Relaxed structures: Pm-3m CsPbBr3(110) on I-43d Bi4Ge3O12(110)

3 cells of CsPbBr3(110) on 2 of Bi4Ge3O12(110), with [1-11] along [001]; the film is strained by +2.8% and +2.8% in the plane and −2.4% along its normal. The learned potential PET-MAD placed the film on the substrate, for up to three pairs of terminations. DFT then relaxed up to 6 Å on each side of the interface, with the rest of the substrate held and the rest of the film rigid, and the same atoms of each slab alone.

The interface (40 Bi, 45 Br, 15 Cs, 30 Ge, 120 O and 15 Pb atoms), relaxed in r2SCAN+rVV10:
265
Lattice="6.0437 8.5471 0 -12.0874 8.5471 0 0 0 51.84" pbc="T T F"
O -0.522 5.05 6.763
O -3.544 13.597 6.763
Bi -5.965 10.023 7.302
Bi 3.101 10.023 7.302
O -7.763 11.281 7.276
O 1.303 11.281 7.276
O -0.042 2.118 7.648
O -3.064 10.665 7.648
Ge -0.662 3.753 7.871
Ge -3.684 12.3 7.871
Bi -8.584 6.662 8.193
Bi 0.481 6.662 8.193
O -2.263 3.193 8.441
O -5.285 11.74 8.441
O -4.733 8.471 8.579
O 4.332 8.471 8.579
O -7.407 9.155 8.697
O 1.658 9.155 8.697
Ge -8.295 10.718 8.823
Ge 0.77 10.718 8.823
O 0.114 4.722 9.198
O -9.968 10.768 9.243
O -0.903 10.768 9.243
O -2.908 13.269 9.198
O -4.045 5.794 9.303
O -7.066 14.341 9.303
Bi 0.384 0.941 9.359
O -6.779 6.306 9.364
O 2.286 6.306 9.364
Bi -2.638 9.488 9.359
Ge -5.174 7.072 9.568
Ge 3.891 7.072 9.568
O -9.667 7.506 9.857
O -0.602 7.506 9.857
O -7.663 11.444 10.299
O 1.403 11.444 10.299
Bi -3.069 4.375 10.529
Bi -6.091 12.922 10.529
Bi 1.683 4.273 10.684
Bi -1.339 12.82 10.684
O 0.12 2.567 10.94
O -2.902 11.114 10.94
O -5.152 7.711 11.221
O 3.914 7.711 11.221
Ge -0.724 6.911 11.519
Ge -3.746 15.458 11.519
O 0.231 5.469 11.841
O -2.399 6.494 11.754
Bi -7.014 9.281 11.812
Bi 2.051 9.281 11.812
O -2.791 14.016 11.841
O -5.42 15.042 11.754
O -2.442 2.236 12.008
O -5.464 10.783 12.008
O -4.487 4.805 12.21
O -7.509 13.353 12.21
Ge -0.755 2.137 12.426
Ge -3.777 10.684 12.426
O -9.16 8.079 12.666
O -0.094 8.079 12.666
O -0.094 0.56 12.826
O -3.116 9.107 12.826
Bi -4.026 7.127 13.036
Bi 5.039 7.127 13.036
O 2.07 4.037 13.067
O -0.952 12.584 13.067
O -8.114 10.545 13.236
O 0.952 10.545 13.236
Ge -5.288 3.739 13.351
Ge -8.31 12.286 13.351
O -6.138 8.455 13.636
O 2.927 8.455 13.636
O -0.559 3.107 13.876
O -3.581 11.654 13.876
Bi 0.507 4.978 14.277
Bi -10.07 9.251 14.277
Bi -1.005 9.251 14.277
Bi -2.515 13.525 14.277
O -2.07 7.381 14.677
O -5.092 15.928 14.677
O -4.627 4.181 14.917
O -7.649 12.728 14.917
Ge -6.799 8.013 15.202
Ge 2.266 8.013 15.202
O -6.603 6.272 15.317
O 2.463 6.272 15.317
Bi -2.515 2.853 15.517
O -8.506 8.31 15.486
O 0.559 8.31 15.486
Bi -5.537 11.4 15.517
O -1.605 4.834 15.727
O -4.627 13.381 15.727
O 1.417 3.806 15.887
O -1.605 12.353 15.887
Ge -2.266 6.41 16.127
Ge -5.288 14.957 16.127
O -5.95 9.014 16.367
O 3.116 9.014 16.367
O -3.973 6.508 16.527
O -6.995 15.055 16.527
Bi -5.537 4.99 16.737
Bi 3.528 4.99 16.737
O -10.482 9.708 16.768
O -1.417 9.708 16.768
O -0.951 2.276 16.937
O -3.973 10.823 16.937
Ge 0.756 2.671 17.052
Ge -2.266 11.218 17.052
O -3.581 3.442 17.337
O -6.603 11.989 17.337
O -1.417 6.919 17.577
O -4.439 15.466 17.577
Bi -9.074 8.547 17.978
Bi -4.541 8.547 17.978
Bi -0.008 8.547 17.978
Bi 4.524 8.547 17.978
O -5.95 6.919 18.378
O 3.116 6.919 18.378
O 0.952 3.442 18.618
O -2.07 11.989 18.618
Ge -3.777 2.671 18.903
Ge -6.799 11.218 18.903
O -8.506 10.823 19.018
O 0.559 10.823 19.018
Bi -1.005 4.99 19.218
O -5.95 9.708 19.187
O 3.116 9.708 19.187
Bi -4.026 13.537 19.218
O -8.506 6.508 19.428
O 0.559 6.508 19.428
O -10.482 9.014 19.588
O -1.417 9.014 19.588
Ge 2.268 6.337 19.785
Ge -6.811 6.432 19.844
O -3.05 3.778 20.052
O -6.136 12.328 20.094
O 2.961 4.789 20.171
O -6.145 4.868 20.232
Bi 2.021 2.855 20.425
Bi -0.993 11.45 20.427
O -2.088 6.299 20.538
O 5.078 8.309 20.478
O -3.992 8.375 20.486
O -5.158 14.815 20.537
Ge -2.292 8.014 20.717
Ge -5.29 16.539 20.738
O -0.052 4.239 20.993
O -3.125 12.691 21.041
O 2.462 7.261 21.292
O -6.679 7.403 21.329
Bi 3.488 9.292 21.577
Bi -3.952 4.987 21.695
Bi -5.604 9.289 21.654
Bi -6.987 13.477 21.761
O 1.119 11.633 21.906
O -7.936 11.541 22.086
O -1.703 8.331 22.351
O -10.767 8.352 22.358
O -0.66 2.056 22.52
O 1.153 9.127 22.526
Ge -0.719 3.837 22.578
Bi 0.614 7.045 22.611
Ge -3.71 12.456 22.688
O -2.327 4.348 22.92
O -3.805 10.674 22.89
O -5.334 12.977 22.99
Bi -8.349 7.136 23.27
O -4.598 8.111 23.292
Ge 0.692 10.614 23.261
O 4.259 8.139 23.368
O -7.557 9.183 23.36
O 0.46 4.732 23.546
O -1.078 10.905 23.453
Ge -8.322 10.728 23.6
O -10.145 10.849 23.659
O -2.55 13.3 23.722
O -5.135 5.231 23.819
O 3.389 5.402 23.923
Bi 0.219 0.748 23.97
Bi -2.688 9.288 24.002
Ge -5.135 6.883 24.467
Ge 3.34 7.091 24.479
O 1.588 7.345 24.453
O -6.861 6.942 24.825
O 1.087 11.131 24.869
Bi -0.643 12.596 24.937
Bi 1.969 4.093 24.997
O -8.099 11.485 25.138
Br -9.761 7.664 25.667
O -4.03 7.186 25.767
Br -0.955 2.804 25.852
O 3.941 7.379 26.082
Br -2.735 10.872 26.66
Cs -6.456 9.707 27.012
Pb -2.904 5.73 27.106
Cs 1.824 9.535 27.218
Pb 3.604 5.642 27.507
Br 0.655 6.073 27.709
Pb -2.737 13.763 27.667
Br -5.505 4.644 27.822
Br -5.538 13.563 27.996
Cs 0.346 0.598 28.185
Br -8.963 11.526 29.261
Br -3.025 7.422 29.397
Br -8.534 7.562 29.411
Br -2.268 3.216 29.5
Br 3.755 7.225 29.808
Br -2.529 12.411 30.12
Br 0.476 1.161 31.564
Cs -5.568 5.434 31.564
Cs 0.476 5.434 31.564
Pb -8.59 9.708 31.564
Br -5.568 9.708 31.564
Pb -2.546 9.707 31.564
Br 0.476 9.708 31.564
Pb 3.498 9.708 31.564
Cs -5.568 13.981 31.564
Br -2.546 3.297 33.594
Br -8.59 7.571 33.594
Br -2.546 7.571 33.594
Br 3.498 7.571 33.594
Br -8.59 11.844 33.594
Br -2.546 11.844 33.594
Cs 0.476 1.161 35.625
Br -5.568 5.434 35.625
Pb -2.546 5.434 35.625
Br 0.476 5.434 35.625
Pb 3.498 5.434 35.625
Cs -5.568 9.708 35.625
Cs 0.476 9.708 35.625
Br -5.568 13.981 35.625
Pb -2.546 13.981 35.625
Br -2.546 3.297 37.655
Br -8.59 7.571 37.655
Br -2.546 7.571 37.655
Br 3.498 7.571 37.655
Br -8.59 11.844 37.655
Br -2.546 11.844 37.655
Br 0.476 1.161 39.685
Cs -5.568 5.434 39.685
Cs 0.476 5.434 39.685
Pb -8.59 9.708 39.685
Br -5.568 9.708 39.685
Pb -2.546 9.707 39.685
Br 0.476 9.708 39.685
Pb 3.498 9.708 39.685
Cs -5.568 13.981 39.685
Br -2.532 3.834 41.286
Br -8.576 12.381 41.286
Br -2.532 12.381 41.286
Br -8.592 7.879 41.997
Br -2.549 7.879 41.997
Br 3.495 7.879 41.997
Cs 0.462 1.262 43.368
Cs -5.582 9.81 43.368
Cs 0.462 9.81 43.368
Br -5.562 5.172 43.488
Br 0.482 5.172 43.488
Br -5.562 13.719 43.488
Pb -2.572 5.052 43.819
Pb 3.472 5.052 43.819
Pb -2.572 13.599 43.819
Br -2.56 2.557 45.038
Br -8.604 11.104 45.038
Br -2.56 11.104 45.038

The strained slab of Pm-3m CsPbBr3(110) alone (45 Br, 15 Cs and 15 Pb atoms), relaxed in r2SCAN+rVV10:
75
Lattice="6.0437 8.5471 0 -12.0874 8.5471 0 0 0 32" pbc="T T F"
Br -2.542 2.529 6.59
Br -8.588 11.088 6.58
Br -2.546 11.089 6.579
Pb -2.539 5.024 7.821
Pb 3.501 5.034 7.818
Pb -2.537 13.58 7.818
Br -5.576 13.712 8.148
Cs 0.48 1.245 8.249
Br -5.574 5.125 8.16
Br 0.469 5.14 8.158
Cs 0.471 9.799 8.248
Cs -5.567 9.831 8.256
Br -8.587 7.848 9.625
Br -2.558 7.847 9.624
Br 3.488 7.844 9.627
Br -2.551 3.792 10.345
Br -8.587 12.335 10.337
Br -2.565 12.334 10.337
Br 0.472 1.121 11.948
Cs -5.572 5.394 11.948
Cs 0.472 5.394 11.948
Pb -8.594 9.668 11.948
Br -5.572 9.668 11.948
Pb -2.55 9.668 11.948
Br 0.472 9.668 11.948
Pb 3.494 9.668 11.948
Cs -5.572 13.941 11.948
Br -2.55 3.257 13.978
Br -8.594 7.531 13.978
Br -2.55 7.531 13.978
Br 3.494 7.531 13.978
Br -8.594 11.805 13.978
Br -2.55 11.805 13.978
Cs 0.472 1.121 16.008
Br -5.572 5.394 16.008
Pb -2.55 5.394 16.008
Br 0.472 5.394 16.008
Pb 3.494 5.394 16.008
Cs -5.572 9.668 16.008
Cs 0.472 9.668 16.008
Br -5.572 13.941 16.008
Pb -2.55 13.941 16.008
Br -2.55 3.257 18.038
Br -8.594 7.531 18.038
Br -2.55 7.531 18.038
Br 3.494 7.531 18.038
Br -8.594 11.805 18.038
Br -2.55 11.805 18.038
Br 0.472 1.121 20.068
Cs -5.572 5.394 20.068
Cs 0.472 5.394 20.068
Pb -8.594 9.668 20.068
Br -5.572 9.668 20.068
Pb -2.55 9.668 20.068
Br 0.472 9.668 20.068
Pb 3.494 9.668 20.068
Cs -5.572 13.941 20.068
Br -2.536 3.794 21.669
Br -8.58 12.341 21.669
Br -2.536 12.341 21.669
Br -8.596 7.84 22.381
Br -2.552 7.84 22.381
Br 3.492 7.84 22.381
Cs 0.458 1.223 23.751
Cs -5.585 9.77 23.751
Cs 0.458 9.77 23.751
Br -5.565 5.133 23.872
Br 0.478 5.133 23.872
Br -5.565 13.68 23.872
Pb -2.575 5.012 24.203
Pb 3.468 5.012 24.203
Pb -2.575 13.559 24.203
Br -2.564 2.518 25.421
Br -8.607 11.065 25.421
Br -2.564 11.065 25.421

The interface (40 Bi, 45 Br, 15 Cs, 30 Ge, 120 O and 15 Pb atoms), relaxed in r2SCAN+rVV10:
265
Lattice="6.0437 8.5471 0 -12.0874 8.5471 0 0 0 51.2" pbc="T T F"
Bi -3.993 5.189 6.814
O -10.353 8.081 6.787
O -1.287 8.081 6.787
Bi -7.015 13.736 6.814
O -0.347 1.881 7.033
O -3.369 10.428 7.033
O -8.319 12.121 7.012
O 0.747 12.121 7.012
O -5.094 7.096 7.299
O 3.972 7.096 7.299
Bi -8.458 7.351 7.42
Bi 0.608 7.351 7.42
Ge -0.754 3.341 7.744
O -7.598 9.264 7.686
O 1.467 9.264 7.686
Ge -3.775 11.889 7.744
O -2.403 3.804 7.771
O -5.425 12.351 7.771
O 0.282 4.64 8.136
O -2.74 13.187 8.136
Ge -8.303 10.783 8.154
Ge 0.762 10.783 8.154
Bi -11.369 8.974 8.343
Bi -2.303 8.974 8.343
O -9.983 10.585 8.651
O -0.918 10.585 8.651
O -4.206 5.429 8.927
O -7.228 13.976 8.927
Ge -5.346 6.842 9.017
Ge 3.72 6.842 9.017
O -7.016 6.434 9.29
O 2.05 6.434 9.29
O -9.562 7.616 9.272
O -0.497 7.616 9.272
O -7.473 11.208 9.668
O 1.593 11.208 9.668
Bi 1.54 4.257 9.931
Bi -1.481 12.804 9.931
O -0.164 2.74 10.182
Bi -2.911 4.168 10.185
O -3.186 11.287 10.182
Bi -5.933 12.715 10.185
O -4.9 7.857 10.365
O 4.165 7.857 10.365
Ge -0.712 6.901 10.854
Ge -3.733 15.449 10.854
O -2.402 6.498 11.039
O -5.423 15.045 11.039
O 0.082 5.369 11.131
Bi -7.067 9.255 11.122
Bi 1.999 9.255 11.122
O -2.94 13.916 11.131
O -2.504 2.21 11.523
O -5.525 10.757 11.523
O -4.464 4.797 11.554
O -7.486 13.344 11.554
Ge -0.755 2.137 11.739
Ge -3.777 10.684 11.739
O -9.16 8.079 11.979
O -0.094 8.079 11.979
O -0.094 0.56 12.139
O -3.116 9.107 12.139
Bi -4.026 7.127 12.349
Bi 5.039 7.127 12.349
O 2.07 4.037 12.38
O -0.952 12.584 12.38
O -8.114 10.545 12.549
O 0.952 10.545 12.549
Ge -5.288 3.739 12.664
Ge -8.31 12.286 12.664
O -6.138 8.455 12.949
O 2.927 8.455 12.949
O -0.559 3.107 13.189
O -3.581 11.654 13.189
Bi 0.507 4.978 13.589
Bi -10.07 9.251 13.589
Bi -1.005 9.251 13.589
Bi -2.515 13.525 13.589
O -2.07 7.381 13.99
O -5.092 15.928 13.99
O -4.627 4.181 14.23
O -7.649 12.728 14.23
Ge -6.799 8.013 14.515
Ge 2.266 8.013 14.515
O -6.603 6.272 14.63
O 2.463 6.272 14.63
Bi -2.515 2.853 14.83
O -8.506 8.31 14.799
O 0.559 8.31 14.799
Bi -5.537 11.4 14.83
O -1.605 4.834 15.04
O -4.627 13.381 15.04
O 1.417 3.806 15.2
O -1.605 12.353 15.2
Ge -2.266 6.41 15.44
Ge -5.288 14.957 15.44
O -5.95 9.014 15.68
O 3.116 9.014 15.68
O -3.973 6.508 15.84
O -6.995 15.055 15.84
Bi -5.537 4.99 16.05
Bi 3.528 4.99 16.05
O -10.482 9.708 16.081
O -1.417 9.708 16.081
O -0.951 2.276 16.25
O -3.973 10.823 16.25
Ge 0.756 2.671 16.365
Ge -2.266 11.218 16.365
O -3.581 3.442 16.65
O -6.603 11.989 16.65
O -1.417 6.919 16.89
O -4.439 15.466 16.89
Bi -9.074 8.547 17.29
Bi -4.541 8.547 17.29
Bi -0.008 8.547 17.29
Bi 4.524 8.547 17.29
O -5.95 6.919 17.691
O 3.116 6.919 17.691
O 0.952 3.442 17.931
O -2.07 11.989 17.931
Ge -3.777 2.671 18.216
Ge -6.799 11.218 18.216
O -8.506 10.823 18.331
O 0.559 10.823 18.331
Bi -1.005 4.99 18.531
O -5.95 9.708 18.5
O 3.116 9.708 18.5
Bi -4.026 13.537 18.531
O -8.506 6.508 18.741
O 0.559 6.508 18.741
O -10.482 9.014 18.901
O -1.417 9.014 18.901
Ge -6.802 6.407 19.14
Ge 2.264 6.419 19.146
O -3.127 3.804 19.375
O -6.116 12.33 19.38
O -6.118 4.804 19.464
O 2.902 4.816 19.496
Bi -10.08 11.365 19.746
Bi -1.017 11.362 19.746
O -4.004 8.245 19.78
O 5.091 8.316 19.844
O -2.083 6.274 19.928
O -5.083 14.844 19.942
Ge -2.287 8.009 20.046
Ge -11.338 8.029 20.065
O -0.1 4.228 20.387
O -3.003 12.896 20.418
O -6.541 7.283 20.625
O 2.564 7.328 20.61
Bi -4.181 4.978 20.848
Bi -7.162 13.518 20.894
Bi -5.529 9.244 20.983
Bi 3.453 9.24 21.03
O -8.158 11.63 21.374
O 0.9 11.665 21.409
O -1.597 8.475 21.583
O -10.621 8.609 21.57
O -3.549 10.455 21.694
Ge -3.722 12.164 21.844
Ge -0.76 3.776 21.939
O -0.467 2.061 22.063
O -2.564 3.896 22.138
O -5.443 12.682 22.079
Bi -8.686 7.079 22.275
Bi 0.363 7.022 22.419
O -7.794 9.047 22.365
O 1.455 9.114 22.464
O -4.673 8.209 22.697
O 4.316 8.287 22.817
Ge -8.239 10.674 22.865
Ge 0.875 10.701 22.899
O -0.411 4.878 23.24
O -4.506 5.492 23.312
O -7.323 14.139 23.264
Bi -11.51 9.25 23.419
O -0.785 10.739 23.427
O -3.227 12.853 23.38
Bi -2.224 9.179 23.482
O -9.879 10.705 23.541
O -7.07 6.553 23.627
Ge -5.408 6.972 23.636
O 2.023 6.466 23.704
Ge 3.68 6.894 23.65
O -4.45 15.444 23.66
O -0.832 7.654 24.023
Bi -5.281 13.55 24.066
Bi -2.801 4.485 24.202
O -7.267 11.303 24.166
O 1.863 11.357 24.249
Cs -0.948 12.914 25.512
Br -0.969 2.495 25.834
Pb -8.79 11.274 25.813
Br -4.724 7.428 25.873
Br -8.57 8.537 25.886
Br 3.994 7.279 25.987
Cs 0.343 6.072 26.322
Pb 2.238 10.144 26.508
Br -0.745 9.609 27.049
Pb -3.732 10.457 27
Br -6.263 11.773 27.48
Cs -5.085 15.31 27.471
Br -3.956 4.126 27.787
Br -2.794 12.652 28.597
Br 2.264 4.286 28.863
Br 2.721 8.913 29.165
Br -3.797 8.931 29.273
Br -9.538 8.907 29.472
Cs -0.457 2.041 30.894
Br -6.5 6.315 30.894
Pb -3.478 6.315 30.894
Br -0.457 6.315 30.894
Pb 2.565 6.315 30.894
Cs -6.5 10.588 30.894
Cs -0.457 10.589 30.894
Br -6.5 14.862 30.894
Pb -3.479 14.862 30.894
Br -3.478 4.178 32.924
Br 2.565 4.178 32.924
Br -9.522 8.452 32.924
Br -3.479 8.452 32.924
Br 2.565 8.452 32.924
Br -3.479 12.725 32.924
Br -0.457 2.041 34.954
Cs -6.5 6.315 34.954
Cs -0.457 6.315 34.954
Pb -9.522 10.588 34.954
Br -6.5 10.588 34.954
Pb -3.479 10.589 34.954
Br -0.457 10.589 34.954
Pb 2.565 10.589 34.954
Cs -6.5 14.862 34.954
Br -3.478 4.178 36.984
Br 2.565 4.178 36.984
Br -9.522 8.452 36.984
Br -3.479 8.452 36.984
Br 2.565 8.452 36.984
Br -3.479 12.725 36.984
Cs -0.457 2.041 39.014
Br -6.5 6.315 39.014
Pb -3.478 6.315 39.014
Br -0.457 6.315 39.014
Pb 2.565 6.315 39.014
Cs -6.5 10.588 39.014
Cs -0.457 10.589 39.014
Br -6.5 14.862 39.014
Pb -3.479 14.862 39.014
Br -9.508 8.988 40.615
Br -3.464 8.988 40.615
Br 2.579 8.988 40.615
Br -3.481 4.487 41.327
Br 2.563 4.487 41.327
Br -3.481 13.034 41.327
Cs -6.514 6.417 42.697
Cs -0.47 6.417 42.697
Cs -6.514 14.964 42.697
Br -0.45 1.78 42.818
Br -6.494 10.327 42.818
Br -0.45 10.327 42.818
Pb -9.548 10.207 43.149
Pb -3.504 10.207 43.149
Pb 2.54 10.207 43.149
Br -9.536 7.712 44.367
Br -3.492 7.712 44.367
Br 2.551 7.712 44.367
